Relaxed surfaces of Li2Cu5S5 (R3m)

Miller indices refer to the conventional cell with roughly a = 3.7 Å, c = 46.7 Å. A slab's termination, or an adsorbate's site, needn't be the most stable one. Unless it was free, the lattice is the bulk crystal's, which may come from another functional.

A (0001) slab (5 Cu, 2 Li and 5 S atoms), relaxed in r2SCAN with the first 4 atoms held:
12
Lattice="3.7388 0 0 -1.8694 3.2379 0 0 0 27.4149" pbc="T T F"
Li 1.869 1.079 11.782
S 0 0 13.313
Cu 0 2.159 14.04
Cu 0 0 15.749
S 0 0 7.123
Cu 0 2.159 7.703
Cu 0 0 9.434
S 0 2.159 10.183
S 0 2.159 16.452
Li 1.869 1.079 18.044
S 0 0 19.784
Cu 0 2.159 20.014

A (0001) slab (5 Cu, 2 Li and 5 S atoms), relaxed in r2SCAN with the first 4 atoms held:
12
Lattice="3.7388 0 0 -1.8694 3.2379 0 0 0 27.9502" pbc="T T F"
Cu 0 2.159 11.613
Cu 0 0 13.322
S 0 2.159 14.016
Li 1.869 1.079 15.695
Cu 0 0 7.353
S 0 2.159 7.58
Li 1.869 1.079 9.319
S 0 0 10.902
S 0 0 17.202
Cu 0 2.159 18.005
S 0 2.159 20.322
Cu 1.869 1.079 20.448

A (10-17) slab (20 Cu, 8 Li and 20 S atoms), relaxed in r2SCAN with the first 22 atoms held:
48
Lattice="3.7388 0 0 -1.8694 17.3003 0 0 0 24.9379" pbc="T T F"
Cu 0 6.757 10.165
S 0 0.77 10.672
S 1.869 7.852 10.833
Li 1.869 2.716 10.927
S 0 14.835 11.043
Li 0 9.834 11.071
S 0 4.565 11.229
S 1.869 11.698 11.366
Cu 1.869 15.913 11.719
Cu 1.869 5.691 11.883
Cu 0 12.776 12.042
Cu 0 1.132 12.896
Cu 1.869 8.171 13.078
S 1.869 2.184 13.585
S 0 9.266 13.746
Li 0 4.13 13.84
Li 1.869 11.248 13.984
S 1.869 16.249 13.956
S 1.869 5.979 14.142
S 0 13.112 14.279
Cu 1.869 0.026 14.632
Cu 0 7.105 14.795
S 0 16.785 7.603
Cu 1.869 15.657 7.763
Cu 1.869 5.41 7.923
S 0 6.588 7.866
Li 0 1.36 8.141
S 1.869 13.418 8.05
S 1.869 3.155 8.233
Li 1.869 8.587 8.365
S 0 10.275 8.617
Cu 0 14.326 8.825
Cu 0 4.13 8.978
Cu 1.869 11.399 9.102
Cu 0 17.008 9.866
Cu 1.869 14.187 14.997
Cu 1.869 2.823 15.746
Cu 0 9.776 15.962
S 0 3.664 16.603
Li 1.869 5.514 16.683
S 1.869 10.711 16.73
Li 0 12.537 16.76
Cu 0 1.447 16.883
S 1.869 0.287 16.957
Cu 1.869 8.479 17.045
S 0 7.295 17.118
Cu 0 15.422 17.19
S 1.869 14.339 17.272

A (1 0 -1 10) slab (20 Cu, 8 Li and 20 S atoms), relaxed in r2SCAN with the first 18 atoms held:
48
Lattice="3.7388 0 0 0 18.9396 0 0 0 24.9102" pbc="T T F"
Cu 0 11.117 10.633
Cu 1.869 5.397 10.659
Li 0 14.225 11.105
S 1.869 16.098 11.119
S 1.869 12.262 11.152
Cu 0 17.311 11.591
S 0 9.123 12.016
Cu 0 1.005 12.391
Cu 1.869 10.292 12.519
Li 0 4.185 12.813
S 1.869 6.073 12.818
S 1.869 2.19 12.883
Cu 0 7.242 13.32
Cu 1.869 12.962 13.294
S 0 14.107 13.813
Li 1.869 16.07 13.765
S 0 17.943 13.78
Cu 1.869 0.216 14.252
S 1.869 17.541 7.395
S 1.869 2.412 7.588
Li 0 0.563 7.666
Cu 0 16.385 7.705
Cu 0 3.236 8.287
S 0 10.526 8.395
S 0 14.216 8.383
Li 1.869 12.433 8.562
Cu 1.869 9.423 8.663
Cu 1.869 15.286 8.982
S 1.869 7.259 9.296
Cu 1.869 18.019 9.618
Cu 0 8.269 9.905
Li 1.869 2.241 10.182
S 0 4.239 10.214
S 0 0.286 10.253
S 1.869 10.978 14.694
Cu 1.869 3.024 15.003
Cu 1.869 8.864 15.28
Cu 0 12.133 15.301
Li 1.869 5.898 15.352
S 0 7.766 15.54
S 0 4.063 15.616
Cu 0 14.9 15.993
Cu 0 1.902 16.266
Li 0 17.849 16.348
S 1.869 0.745 16.518
S 1.869 16.038 16.492
Cu 1.869 13.921 17.294
S 0 12.838 17.437
